Relaxed surfaces of BaAg8 (Cmcm)

Miller indices refer to the conventional cell with roughly a = 4.7 Å, b = 13.3 Å, c = 12.9 Å. A slab's termination, or an adsorbate's site, needn't be the most stable one. Unless it was free, the lattice is the bulk crystal's, which may come from another functional.

A (011) slab (48 Ag and 6 Ba atoms), relaxed in r2SCAN:
54
Lattice="4.6736 0 0 0 18.6033 0 0 0 29.4584" pbc="T T F"
Ag 0 15.191 7.896
Ag 2.337 5.641 8.747
Ba 2.337 12.531 8.755
Ag 0 7.112 8.876
Ag 2.337 8.534 9.001
Ag 2.337 15.965 9.542
Ag 0 4.452 9.608
Ag 0 17.489 9.575
Ag 0 9.715 9.888
Ag 2.337 0.146 10.197
Ag 2.337 3.251 10.428
Ag 0 1.563 10.615
Ag 0 14.777 10.563
Ag 2.337 10.207 11.31
Ag 0 12.106 11.26
Ba 2.337 6.672 11.899
Ag 2.337 14.216 11.867
Ag 0 3.775 12.264
Ag 2.337 1.523 12.56
Ag 0 9.881 12.881
Ba 0 17.355 13.098
Ag 0 13.751 13.439
Ag 2.337 11.934 13.452
Ag 2.337 3.819 14.037
Ag 2.337 9.318 14.251
Ag 0 2.21 14.537
Ag 0 5.094 14.729
Ag 2.337 14.395 14.729
Ag 0 7.978 14.921
Ag 2.337 0.869 15.207
Ag 2.337 6.368 15.422
Ag 0 15.04 16.019
Ag 2.337 16.856 16.006
Ba 0 11.435 16.361
Ag 0 0.307 16.577
Ag 2.337 8.664 16.899
Ag 0 6.412 17.194
Ba 2.337 3.515 17.56
Ag 2.337 14.575 17.591
Ag 2.337 18.584 18.149
Ag 0 16.685 18.199
Ag 0 8.624 18.843
Ag 0 14.013 18.896
Ag 2.337 6.936 19.03
Ag 2.337 10.042 19.262
Ag 0 0.472 19.57
Ag 0 5.735 19.851
Ag 0 11.301 19.884
Ag 2.337 12.826 19.917
Ag 2.337 1.653 20.457
Ag 0 3.075 20.583
Ag 2.337 4.546 20.711
Ba 2.337 16.26 20.703
Ag 0 13.6 21.563

A (100) slab (80 Ag and 10 Ba atoms), relaxed in r2SCAN:
90
Lattice="12.944 0 0 0 13.3616 0 0 0 25.1472" pbc="T T F"
Ag 3.236 4.125 7.802
Ag 0.606 5.424 7.844
Ag 5.866 5.424 7.844
Ag 7.078 7.938 7.844
Ag 12.338 7.938 7.844
Ag 9.708 9.236 7.802
Ag 0 0 7.873
Ag 6.472 0 7.873
Ag 8.334 2.128 7.972
Ag 11.082 2.128 7.972
Ba 9.708 5.655 8.05
Ba 3.236 7.707 8.05
Ag 1.862 11.234 7.972
Ag 4.61 11.234 7.972
Ag 0.855 2.689 8.077
Ag 5.617 2.689 8.077
Ag 7.327 10.673 8.077
Ag 12.089 10.673 8.077
Ba 3.236 0.869 10.01
Ba 9.708 12.493 10.01
Ag 7.359 4.086 10.248
Ag 12.057 4.086 10.248
Ag 1.851 4.44 10.212
Ag 4.621 4.44 10.212
Ag 0 6.681 10.222
Ag 6.472 6.681 10.222
Ag 8.323 8.922 10.212
Ag 11.093 8.922 10.212
Ag 0.887 9.276 10.248
Ag 5.585 9.276 10.248
Ag 6.853 1.382 10.255
Ag 12.563 1.382 10.255
Ag 9.708 2.716 10.273
Ag 3.236 10.646 10.273
Ag 0.381 11.98 10.255
Ag 6.091 11.98 10.255
Ag 0 0 12.574
Ag 6.472 0 12.574
Ag 8.282 2.247 12.574
Ag 11.134 2.247 12.574
Ag 0.96 2.59 12.574
Ag 5.512 2.59 12.574
Ag 3.236 4.1 12.574
Ag 0.485 5.314 12.574
Ag 5.987 5.314 12.574
Ba 9.708 5.706 12.574
Ba 3.236 7.655 12.574
Ag 6.957 8.047 12.574
Ag 12.459 8.047 12.574
Ag 9.708 9.261 12.574
Ag 7.432 10.772 12.574
Ag 11.984 10.772 12.574
Ag 1.81 11.114 12.574
Ag 4.662 11.114 12.574
Ag 6.853 1.382 14.892
Ag 12.563 1.382 14.892
Ag 9.708 2.716 14.874
Ag 7.359 4.086 14.899
Ag 12.057 4.086 14.899
Ag 1.851 4.44 14.935
Ag 4.621 4.44 14.935
Ag 0 6.681 14.925
Ag 6.472 6.681 14.925
Ag 8.323 8.922 14.935
Ag 11.093 8.922 14.935
Ag 0.887 9.276 14.899
Ag 5.585 9.276 14.899
Ag 3.236 10.646 14.874
Ag 0.381 11.98 14.892
Ag 6.091 11.98 14.892
Ba 3.236 0.869 15.137
Ba 9.708 12.493 15.137
Ag 0.855 2.689 17.071
Ag 5.617 2.689 17.071
Ba 9.708 5.655 17.097
Ba 3.236 7.707 17.097
Ag 7.327 10.673 17.071
Ag 12.089 10.673 17.071
Ag 8.334 2.128 17.175
Ag 11.082 2.128 17.175
Ag 1.862 11.234 17.175
Ag 4.61 11.234 17.175
Ag 0 0 17.274
Ag 6.472 0 17.274
Ag 3.236 4.125 17.345
Ag 0.606 5.424 17.303
Ag 5.866 5.424 17.303
Ag 7.078 7.938 17.303
Ag 12.338 7.938 17.303
Ag 9.708 9.236 17.345

A (010) slab (32 Ag and 4 Ba atoms), relaxed in r2SCAN:
36
Lattice="4.6736 0 0 0 12.944 0 0 0 29.1616" pbc="T T F"
Ag 0 6.236 7.96
Ba 2.337 3.39 9.139
Ag 2.337 6.969 9.227
Ag 2.337 12.619 9.489
Ag 0 0.986 10.296
Ag 0 8.305 10.299
Ag 2.337 9.722 10.379
Ag 0 11.19 10.505
Ag 0 5.589 10.561
Ag 0 3.215 11.898
Ag 2.337 7.396 11.945
Ag 2.337 11.851 12.113
Ag 2.337 1.756 12.228
Ag 2.337 4.63 12.44
Ag 0 0.281 13.064
Ag 0 6.129 13.221
Ba 0 9.625 13.806
Ag 2.337 0.119 14.572
Ag 2.337 6.591 14.59
Ba 0 3.153 15.355
Ag 0 12.601 15.94
Ag 0 6.753 16.097
Ag 2.337 11.102 16.722
Ag 2.337 8.228 16.934
Ag 2.337 5.379 17.049
Ag 2.337 0.924 17.217
Ag 0 9.687 17.264
Ag 0 12.061 18.6
Ag 0 4.718 18.657
Ag 2.337 3.25 18.783
Ag 0 1.833 18.862
Ag 0 7.458 18.866
Ag 2.337 6.147 19.672
Ag 2.337 0.497 19.934
Ba 2.337 9.862 20.022
Ag 0 12.708 21.201

A (150) slab (80 Ag and 10 Ba atoms), relaxed in r2SCAN:
90
Lattice="12.944 0 0 0 13.4592 0 0 0 27.4432" pbc="T T F"
Ag 3.236 8.546 8.431
Ba 9.708 0.067 8.96
Ag 6.535 2.761 9.04
Ag 12.881 2.761 9.04
Ag 1.821 10.865 8.992
Ag 4.651 10.865 8.992
Ag 0.447 0.017 9.087
Ag 6.025 0.017 9.087
Ag 6.731 5.5 9.081
Ag 12.685 5.5 9.081
Ag 0.675 8.255 9.091
Ag 5.797 8.255 9.091
Ag 7.352 11.007 9.17
Ag 12.064 11.007 9.17
Ba 3.236 5.13 9.69
Ag 8.377 7.648 9.828
Ag 11.039 7.648 9.828
Ag 3.236 12.936 10.108
Ag 9.708 10.054 10.245
Ba 9.708 4.387 10.929
Ag 1.809 1.623 11.062
Ag 4.663 1.623 11.062
Ag 7.423 1.428 11.236
Ag 11.994 1.428 11.236
Ag 0.249 6.811 11.428
Ag 6.223 6.811 11.428
Ag 6.897 9.498 11.413
Ag 12.519 9.498 11.413
Ag 0.384 4.04 11.473
Ag 6.088 4.04 11.473
Ag 0.934 12.19 11.469
Ag 5.538 12.19 11.469
Ba 3.236 9.262 11.838
Ag 8.324 11.936 11.816
Ag 11.092 11.936 11.816
Ag 9.708 0.77 12.548
Ag 3.236 3.412 12.603
Ba 9.708 8.396 13.398
Ag 1.823 5.613 13.499
Ag 4.649 5.613 13.499
Ag 6.894 0.17 13.619
Ag 12.523 0.17 13.619
Ag 7.401 5.545 13.584
Ag 12.016 5.545 13.584
Ag 0 10.884 13.722
Ag 6.472 10.884 13.722
Ag 0.421 8.139 13.825
Ag 6.051 8.139 13.825
Ag 8.295 2.695 13.944
Ag 11.121 2.695 13.944
Ag 0.928 2.764 13.859
Ag 5.544 2.764 13.859
Ba 3.236 13.372 14.046
Ag 9.708 4.897 14.84
Ag 3.236 7.539 14.895
Ag 1.852 9.832 15.627
Ag 4.62 9.832 15.627
Ba 9.708 12.506 15.605
Ag 6.721 1.498 16.015
Ag 12.695 1.498 16.015
Ag 6.856 4.269 15.97
Ag 12.56 4.269 15.97
Ag 7.406 9.578 15.974
Ag 12.01 9.578 15.974
Ag 0.425 12.27 16.03
Ag 6.047 12.27 16.03
Ag 0.951 6.88 16.207
Ag 5.521 6.88 16.207
Ag 8.281 6.686 16.381
Ag 11.135 6.686 16.381
Ba 3.236 3.922 16.514
Ag 3.236 11.714 17.198
Ag 9.708 8.832 17.335
Ag 1.905 0.661 17.615
Ag 4.567 0.661 17.615
Ba 9.708 3.178 17.754
Ag 0.88 10.761 18.273
Ag 5.592 10.761 18.273
Ag 7.147 0.053 18.352
Ag 12.269 0.053 18.352
Ag 0.259 2.808 18.362
Ag 6.213 2.808 18.362
Ag 0.063 5.547 18.404
Ag 6.409 5.547 18.404
Ag 6.919 8.292 18.356
Ag 12.497 8.292 18.356
Ba 3.236 8.242 18.483
Ag 8.293 10.903 18.451
Ag 11.123 10.903 18.451
Ag 9.708 13.222 19.012
